Relaxed structures: amorphous Sb22Ge17S37Se24

A learned potential made each cell by melting and quenching, and DFT then relaxed it at 0 K.

A cell of the glass, with its volume free (17 Ge, 37 S, 22 Sb and 24 Se atoms), relaxed in r2SCAN+rVV10:
100
Lattice="14.0658 0 0 0 14.0658 0 0 0 14.0658" pbc="T T T"
Sb 2.912 7.68 0.032
S 13.007 4.658 0.109
Se 4.88 2.584 0.281
S 9.118 10.381 0.331
Ge 13.781 7.752 0.741
Sb 9.425 7.947 0.784
Se 5.595 9.568 0.81
Sb 7.131 3.377 1.223
S 9.88 4.91 1.445
Se 1.543 9.291 1.544
Ge 13.518 0.673 1.573
Se 6.715 13.532 1.568
Se 11.333 1.475 1.665
S 2.537 5.836 1.659
S 13.752 12.454 1.777
Ge 4.45 12.996 1.846
Ge 12.078 4.944 2.18
S 6.099 5.487 2.18
S 3.188 0.656 2.452
Sb 8.273 10.904 2.56
Se 12.403 7.143 2.993
Se 0.505 1.933 3.232
S 3.826 11.439 3.243
Se 10.475 12.439 3.309
S 8.996 8.816 3.648
Sb 2.408 7.106 3.77
S 4.657 8.233 3.822
Sb 12.061 2.889 3.885
S 9.11 1.558 4.052
Sb 2.237 13.161 4.11
Ge 5.497 4.92 4.301
S 5.95 2.775 4.684
Sb 11.613 10.293 4.724
S 3.396 5.075 4.943
S 13.579 5.182 5.339
Sb 11.132 5.831 5.294
Se 7.254 6.233 5.299
Sb 9.117 13.473 5.395
Ge 4.796 9.356 5.743
Se 6.511 10.95 5.672
S 13.457 11.607 5.689
Sb 8.151 2.961 5.808
S 3.829 13.993 5.84
Ge 8.346 9.262 5.904
S 2.868 10.391 6.268
S 9.967 10.903 6.506
Se 11.006 0.323 7.049
Se 11.981 8.465 7.1
Sb 0.425 7.678 7.24
Ge 3.487 12.333 7.229
S 14.038 2.296 7.29
S 7.469 1.121 7.401
Ge 13.28 4.375 7.422
Ge 6.692 6.768 7.523
S 11.089 4.48 7.582
S 4.836 8.036 7.611
Sb 12.87 10.866 8.044
S 8.542 7.766 8.298
S 3.227 2.871 8.514
Ge 9.354 0.962 8.619
S 5.165 12.39 8.722
Se 1.697 12.748 8.714
S 0.23 5.81 8.819
S 0.703 9.405 9.012
S 6.428 5.192 9.066
Sb 1.204 1.726 9.361
Sb 6.212 10.067 9.937
Se 9.783 2.98 9.962
S 8.885 13.416 10.121
S 12.533 0.072 10.206
Sb 8.351 6.241 10.291
Se 6.209 1.841 10.422
Ge 3.511 12.588 10.438
Ge 4.158 3.077 10.53
Se 10.865 10.471 10.46
Ge 10.91 12.746 10.929
S 13.943 3.426 10.97
Se 3.841 9.786 11.114
Se 3.52 5.149 11.43
S 7.32 8.185 11.52
Sb 13.194 9.159 11.525
Ge 8.067 2.713 11.649
S 2.961 1.651 11.801
S 6.722 11.643 11.819
Se 0.472 11.383 11.965
Sb 12.396 1.595 12.202
Se 0.997 7.155 12.39
Sb 1.719 3.642 12.733
S 10.483 7.211 12.652
S 7.605 4.563 12.884
Ge 4.998 10.837 12.983
Sb 10.732 4.799 13.199
Sb 5.967 0.467 13.261
Se 11.111 13.108 13.323
Se 8.543 1.196 13.38
Se 0.478 0.819 13.469
Sb 6.634 7.355 13.805
Ge 13.092 11.736 13.813
Se 3.501 12.513 13.753
S 12.336 9.626 13.988

A cell of the glass, with its volume free (17 Ge, 37 S, 22 Sb and 24 Se atoms), relaxed in r2SCAN+rVV10:
100
Lattice="14.2075 0 0 0 14.2075 0 0 0 14.2075" pbc="T T T"
Se 10.968 5.496 0.091
S 2.062 9.15 0.102
S 9.533 9.359 0.112
S 0.605 12.297 0.132
Ge 2.181 6.925 0.374
S 5.812 0.145 0.589
S 10.823 2.147 0.957
Ge 13.07 5.559 1.106
Sb 5.683 6.534 1.11
Se 5.748 9.19 1.223
Sb 2.631 2.894 1.326
Sb 7.561 12.307 1.626
S 2.245 0.575 1.975
Se 5.184 3.234 1.994
S 13.356 7.428 2.29
Ge 9.927 8.597 2.324
Se 11.519 12.779 2.329
Ge 10.368 0.568 2.54
S 2.644 6.288 2.47
S 13.623 4.04 2.594
S 5.3 12.112 2.709
S 8.14 0.227 2.756
S 8.167 7.146 3.108
Ge 6.859 8.926 3.31
Sb 3.41 9.913 3.486
Se 8.577 10.572 3.567
Ge 13.657 12.538 3.718
Sb 0.526 6.013 3.791
Sb 9.745 3.831 4.05
Ge 2.2 0.812 4.301
S 10.891 1.687 4.411
S 2.262 3.231 4.441
Sb 4.628 3.689 4.447
Se 1.067 9.046 4.43
Ge 5.074 12.863 4.796
Se 14.047 0.366 4.945
Se 5.174 8.651 4.977
Se 2.897 11.959 5.125
Se 4.988 0.98 5.349
S 11.101 5.326 5.442
Sb 11.705 9.056 5.384
S 7.822 3.651 5.649
S 12.479 11.407 5.769
Sb 7.615 0.481 5.92
S 6.803 12.342 6.069
Se 14.06 3.982 6.755
Ge 1.027 8.599 6.752
S 13.156 7.851 7.001
Se 2.683 6.944 7.139
Se 9.834 8.999 7.123
Ge 11.78 4.289 7.328
S 10.651 2.39 7.678
Ge 8.533 3.081 7.744
S 9.726 12.865 7.795
S 2.438 1.467 7.88
S 4.735 4.421 7.878
Sb 3.734 10.407 7.888
Sb 6.534 6.085 8.008
S 1.224 10.397 8.029
Sb 12.072 12.168 8.092
Se 7.187 1.273 8.404
Se 6.91 9.997 8.418
Ge 0.833 2.84 8.597
Se 4.003 12.858 8.621
Sb 1.511 13.566 8.688
S 11.365 5.767 8.939
Sb 11.454 9.517 9.144
S 8.211 4.714 9.173
S 13.366 1.549 9.329
Sb 8.314 12.042 9.629
Sb 2.744 6.632 9.786
Sb 4.415 3.43 10.151
S 2.022 4.11 10.163
Se 0.326 7.531 10.191
S 3.661 9.427 10.227
S 6.085 6.77 10.34
Ge 5.878 8.983 10.279
Sb 13.064 5.435 10.665
S 10.011 10.753 10.745
Se 9.502 7.201 11.212
S 1.642 13.97 11.226
Se 14.073 10.464 11.421
S 5.528 14.09 11.415
Se 10.873 2.718 11.461
Sb 13.29 1.761 11.788
S 12.341 13.72 11.944
Ge 0.083 12.667 12.196
Se 6.623 9.829 12.335
Sb 11.725 7.269 12.505
Ge 6.952 0.592 12.951
S 7.673 2.706 12.994
Ge 8.231 8.173 12.986
Se 9.067 13.699 12.986
Se 3.219 2.19 13.077
Ge 9.709 1.783 13.263
Sb 3.844 13.883 13.28
S 4.016 6.398 13.454
Se 0.51 5.567 13.562
S 7.448 6.202 13.659
Sb 13.974 9.972 14.011

A cell of the glass, with its volume free (17 Ge, 37 S, 22 Sb and 24 Se atoms), relaxed in r2SCAN+rVV10:
100
Lattice="14.3049 0 0 0 14.3049 0 0 0 14.3049" pbc="T T T"
S 1.996 8.86 0.129
Se 2.48 4.034 0.194
S 6.023 7.401 0.346
Ge 3.523 10.441 0.428
Se 12.028 5.355 0.505
Se 8.039 10.716 0.7
S 2.546 12.453 0.73
S 0.295 1.356 0.793
Sb 3.918 1.244 1.174
S 12.798 9.01 1.196
Se 5.703 3.108 1.442
S 5.815 13.949 1.677
Sb 9.218 8.684 1.833
Ge 12.664 6.943 2.108
S 9.106 1.54 2.186
Sb 0.909 3.266 2.17
Sb 0.788 9.184 2.278
Ge 5.572 8.064 2.429
S 10.675 12.293 2.4
Ge 6.936 1.393 2.531
Se 4.541 10.231 2.55
S 0.492 6.727 2.697
Se 4.098 6.295 3.037
S 14.114 12.202 3.322
S 11.562 3.586 3.421
Sb 11.171 10.167 3.524
Se 2.598 1.852 3.693
Sb 12.174 13.726 3.736
S 7.842 4.464 3.778
S 11.162 7.107 3.76
Se 7.485 8.457 3.771
Se 7.889 12.436 3.914
Ge 9.489 2.777 4.129
Sb 5.594 13.302 4.721
S 6.582 1.309 4.786
Ge 11.612 5.206 4.905
Sb 4.458 3.236 5.189
Ge 3.52 6.949 5.248
Se 2.625 11.798 5.347
S 1.708 8.305 5.492
S 9.594 9.872 5.646
Sb 14.298 11.282 5.593
Sb 7.76 5.718 5.822
Se 13.663 5.518 5.944
S 11.696 12.605 5.894
Se 10.169 1.21 6.042
S 5.064 8.447 6.008
Se 0.411 0.336 6.221
Sb 9.156 12.313 6.181
Ge 3.225 9.684 6.357
Se 2.984 5.037 6.477
S 10.093 5.063 6.546
S 3.905 1.62 6.985
S 5.785 12.565 7.109
S 6.939 3.79 7.292
Sb 1.561 2.357 7.49
Sb 3.417 12.728 7.8
Ge 10.043 9.904 8.055
Sb 10.343 2.316 8.274
Sb 12.698 5.444 8.386
Se 8.352 8.022 8.384
Sb 13.511 0.082 8.507
S 12.761 2.954 8.479
S 3.222 10.31 8.473
S 12 8.716 8.558
S 0.768 6.189 8.698
S 14.119 11.932 8.713
S 7.98 0.322 9.23
Ge 6.878 4.616 9.363
S 1.295 1.002 9.536
Se 5.182 6.288 9.511
Sb 6.553 9.129 9.834
S 7.839 11.33 9.789
Se 8.926 5.318 10.324
Ge 6.411 13.292 10.407
Ge 1.276 5.448 10.681
Ge 11.539 9.246 10.69
S 10.9 12.982 10.711
S 2.809 3.765 10.791
Ge 0.165 11.79 10.881
Se 6.27 2.926 10.961
Ge 9.227 0.153 11.051
Se 2.51 11.516 11.283
Sb 9.598 11.055 11.592
S 10.264 2.03 11.678
Se 13.581 4.61 11.657
S 2.399 7.033 11.739
Sb 4.334 5.435 11.852
S 7.755 8.436 11.925
Se 13.492 9.91 11.909
S 11.115 7.429 12.006
Sb 8.447 3.626 12.265
Se 3.48 0.759 12.532
Se 14.119 13.571 12.508
Se 7.643 13.685 12.599
Sb 1.252 2.33 12.899
Ge 2.128 13.148 12.925
Sb 13.259 6.829 13.044
S 4.926 10.471 12.972
Ge 6.702 9.314 13.69

A cell of the glass, with its volume free (17 Ge, 37 S, 22 Sb and 24 Se atoms), relaxed in r2SCAN+rVV10:
100
Lattice="14.167 0 0 0 14.167 0 0 0 14.167" pbc="T T T"
S 9.567 6.464 0.142
Se 2.979 6.832 0.151
Ge 14.036 9.42 0.192
Se 11.553 9.521 0.224
Ge 11.007 11.806 0.291
Sb 6.019 4.865 0.543
S 3.475 1.535 0.674
Sb 8.869 4.156 0.726
Se 11.024 1.541 1.101
Ge 13.04 0.36 1.161
S 9.029 12.102 1.297
Se 5.452 12.266 1.259
S 1.791 12.375 1.368
Se 6.276 7.26 1.578
S 0.194 4.781 1.722
S 12.557 12.47 1.85
Ge 2.215 0.308 2.046
Se 7.614 1.232 2.103
Sb 2.766 8.483 2.148
S 0.344 8.407 2.717
Sb 9.76 14.014 2.737
Se 0.282 1.397 2.796
S 5.278 3.983 2.771
Se 11.439 6.596 3.105
Sb 9.208 9.476 3.444
S 6.772 10.053 3.516
Ge 4.754 12.628 3.53
Sb 13.989 6.195 3.683
S 8.552 4.515 3.768
S 3.374 0.172 3.94
Sb 5.766 6.174 3.865
Se 3.143 6.788 4.083
Sb 7.309 2.462 4.38
Sb 10.794 3.623 4.397
S 3.514 10.963 4.438
Se 6.42 13.422 5.03
S 8.565 7.715 5.09
S 9.565 11.274 5.165
Ge 10.635 6.936 5.344
Ge 7.367 11.281 5.334
Sb 3.075 3.251 5.406
Sb 0.567 12.946 5.531
Se 9.545 1.647 5.615
Sb 4.706 9.165 5.722
Se 13.04 0.733 5.985
S 11.839 8.613 6.123
S 10.87 5.018 6.435
S 4.462 4.993 6.534
S 13.329 11.233 6.578
S 1.028 3.693 6.678
S 4.145 1.653 6.998
Se 2.471 9.038 7.149
Se 6.393 10.464 7.303
S 1.877 13.187 7.56
Sb 11.516 14.048 7.945
Ge 4.734 3.448 8.186
Sb 1.895 5.4 8.241
Ge 10.953 8.946 8.215
Sb 7.25 0.863 8.307
Sb 12.364 2.7 8.492
Se 9.356 7.229 8.587
Sb 0.501 11.38 8.611
Se 9.846 11.03 8.786
Se 6.896 3.378 9.03
S 5.368 7.399 9.046
Ge 3.624 8.749 9.169
Se 12.896 8.942 9.5
S 5.429 13.924 9.54
Se 13.842 5.612 9.637
S 10.309 3.706 9.7
S 12.988 13.007 9.745
S 3.243 3.978 9.759
S 3.931 10.774 10.058
S 8.716 0.322 10.234
S 13.709 1.994 10.437
Sb 10.84 6.09 10.479
Sb 7.306 9.914 10.694
Sb 11.521 11.063 10.942
Se 2.387 7.733 10.956
Ge 4.808 6.563 11.23
Ge 6.851 13.757 11.254
Ge 13.8 3.999 11.401
Ge 10.608 2.544 11.852
Sb 8.5 6.379 12.121
Se 9.277 9.066 12.101
Se 0.36 11.007 12.2
Se 3.255 13.202 12.205
Sb 3.38 9.885 12.295
S 7.044 11.833 12.301
S 8.534 3.588 12.469
Se 5.745 8.616 12.528
S 10.925 13.001 12.627
S 1.421 4.245 12.71
S 12.011 4.348 12.677
S 6.328 0.97 12.966
S 13.568 7.408 13.194
S 14.139 0.512 13.383
Ge 1.22 12.833 13.406
Ge 4.664 14.026 13.963
Ge 0.794 5.944 14.065

A cell of the glass, with its volume free (17 Ge, 37 S, 22 Sb and 24 Se atoms), relaxed in r2SCAN+rVV10:
100
Lattice="14.1638 0 0 0 14.1638 0 0 0 14.1638" pbc="T T T"
Se 3.742 4.819 0.202
Se 11.317 8.266 0.209
Ge 6.951 1.031 0.443
Ge 3.495 9.252 0.535
Sb 12.942 6.21 0.696
Ge 3.83 2.543 0.832
S 9.115 1.347 0.937
S 9.474 11.768 1.115
S 7.978 6.188 1.491
Ge 7.332 12.011 1.655
S 5.961 10.219 1.827
Se 14.028 11.634 1.964
Se 12.45 1.592 2.141
Sb 0.074 3.518 2.091
Ge 0.652 9.409 2.068
Se 5.739 2.01 2.174
S 11.388 5.151 2.334
Se 2.184 2.036 2.489
Se 3.448 13.13 2.79
S 2.047 5.748 2.931
Sb 9.816 6.987 2.912
S 2.676 9.372 2.963
S 13.384 8.048 3.147
Sb 4.395 6.565 3.15
Ge 1.356 12.474 3.654
Sb 10.695 2.516 3.771
Se 7.006 12.891 3.827
Sb 4.913 11.297 3.902
S 10.2 10.623 3.984
S 5.581 4.57 4.095
Sb 11.475 12.74 4.105
S 0.248 0.069 4.555
S 9.82 0.381 4.641
Se 7.267 8.731 4.602
Sb 0.836 6.906 4.75
S 9.121 5.561 4.838
Sb 0.573 3.943 4.923
S 3.903 7.158 5.541
S 1.413 11.26 5.547
Sb 8.716 10.508 5.902
Se 12.419 3.094 5.955
Ge 5.006 5.303 6.091
Ge 8.231 7.18 6.099
S 3.314 0.447 6.2
Se 6.781 1.688 6.392
Ge 0.062 12.898 6.352
Se 11.986 12.275 6.629
Sb 12.11 5.612 6.81
S 5.914 12.453 7.121
S 3.742 3.934 7.309
Se 9.703 8.507 7.35
Ge 4.617 1.856 7.355
Sb 8.858 3.727 7.55
Sb 8.061 13.777 7.525
Se 6.779 5.992 7.587
S 5.213 9.055 7.961
Ge 2.77 13.778 8.207
S 0.52 13.979 8.241
S 10.168 1.564 8.255
Se 1.567 6.769 8.458
S 10.466 5.286 8.614
Ge 5.118 11.126 8.691
S 2.914 11.637 8.79
Se 0.46 3.045 9.296
Sb 13.654 5.437 9.352
Se 4.09 1.059 9.545
Se 7.558 3.543 9.794
S 12.589 11.695 9.953
Ge 8.975 1.681 10.127
Se 7.722 13.844 10.104
Sb 5.736 8.394 10.341
S 4.487 5.339 10.575
Ge 2.64 6.583 10.561
Se 12.084 8.195 10.553
Se 6.076 10.957 10.845
S 3.322 8.635 11.147
Sb 12.87 13.871 11.06
Sb 1.797 3.319 11.572
Se 1.219 13.454 11.711
S 10.423 2.006 11.767
S 9.69 10.66 11.844
S 1.126 5.731 11.966
S 8.812 6.821 11.977
Sb 12.133 10.408 11.993
Sb 1.495 10.748 12.192
Ge 11.005 7.037 12.303
S 6.814 2.196 12.715
Ge 5.658 5.201 12.685
S 11.947 5.091 12.802
Sb 9.528 12.837 13.005
S 0.143 2.39 13.154
Se 5.65 7.677 13.294
S 12.007 13.134 13.304
S 3.541 1.079 13.37
Sb 9.001 3.213 13.409
S 3.107 11.438 13.778
Ge 1.323 0.475 14.037
Sb 8.083 8.038 14.016
Se 0.937 8.575 14.018
S 6.335 13.1 14.138

A cell of the glass, with its volume free (17 Ge, 37 S, 22 Sb and 24 Se atoms), relaxed in r2SCAN+rVV10:
100
Lattice="14.2524 0 0 0 14.2524 0 0 0 14.2524" pbc="T T T"
Sb 5.069 11.962 0.096
Se 8.641 2.061 0.197
Sb 10.583 13.118 0.209
Sb 0.324 13.682 0.348
S 3.626 0.076 0.535
S 6.008 9.44 0.524
Se 2.535 3.862 0.556
Sb 4.393 5.674 0.68
S 2.933 7.468 1.496
Se 2.889 11.056 1.603
Se 11.711 1.633 1.804
Ge 4.36 9.147 1.9
Se 6.48 12.953 2.03
Sb 12.019 7.007 2.078
S 13.999 8.553 2.145
Ge 2.723 3.052 2.804
Sb 4.307 0.033 2.987
Se 12.768 12.058 2.986
S 1.539 1.226 3.08
S 4.876 2.464 3.122
Ge 9.58 1.778 3.212
Se 9.331 5.545 3.298
S 10.895 8.671 3.489
Sb 7.521 9.583 3.489
Ge 12.84 9.777 3.597
S 9.594 13.705 3.725
S 12.954 5.39 3.763
Sb 13.127 1.961 3.93
S 2.155 4.886 3.933
S 5.08 9.288 4.011
Sb 7.3 6.814 4.512
Ge 11.053 4.832 4.761
Se 2.186 12.099 4.771
Sb 13.113 13.483 5.123
S 10.908 2.614 5.212
S 6.536 0.495 5.404
Ge 8.323 13.35 5.515
S 13.58 9.467 5.688
Sb 1.793 9.804 5.825
Se 10.457 10.477 6.136
Sb 7.858 10.76 6.159
Sb 2.501 4.345 6.319
Se 4.586 5.923 6.615
S 3.322 0.923 6.676
Se 0.202 1.917 6.735
S 8.125 7.417 6.736
S 11.255 5.77 6.754
Ge 11.191 12.642 6.794
Se 8.095 3.632 6.865
S 0.737 6.017 6.882
Sb 1.347 13.538 6.948
Se 4.852 11.717 6.98
Ge 5.163 14.06 7.048
S 9.573 14.09 7.265
Ge 9.178 5.6 7.556
Sb 5.673 3.932 7.848
S 1.45 10.558 8.182
Sb 13.351 9.916 8.623
S 6.338 0.501 8.84
Se 12.332 12.319 8.882
Ge 0.24 2.063 9.078
Ge 0.827 5.9 9.102
Ge 5.608 11.318 9.217
S 5.497 9.102 9.294
Sb 7.965 9.157 9.502
S 9.694 5.891 9.723
S 13.013 6.555 9.727
S 2.433 7.317 9.713
Se 7.865 11.806 9.655
Se 6.107 5.51 9.829
Se 1.44 0.212 9.894
S 12.47 1.782 9.939
Se 1.582 3.84 9.953
Se 8.391 2.364 10.437
S 4.103 12.372 10.505
Ge 5.236 0.03 10.75
Ge 8.106 4.7 10.779
S 13.792 9.916 11.111
Sb 13.396 14.134 11.281
Se 3.986 1.848 11.554
Ge 13.274 7.795 11.584
Ge 2.583 7.291 11.945
Se 7.926 8.798 12.047
S 10.438 14.025 12.04
Sb 10.229 9.938 12.126
Se 3.355 9.508 12.213
Ge 9.72 1.861 12.327
S 11.23 3.514 12.482
S 4.218 5.885 12.49
Se 6.742 13.98 12.576
S 11.369 7.771 12.75
S 1.602 12.53 12.782
S 7.914 5.34 12.899
Se 0.559 6.759 13.069
S 14.066 1.325 13.191
Sb 1.393 10.255 13.66
Sb 5.313 1.637 13.779
S 12.717 12.122 13.867
Sb 9.797 4.415 14.231
S 9.475 10.921 14.232
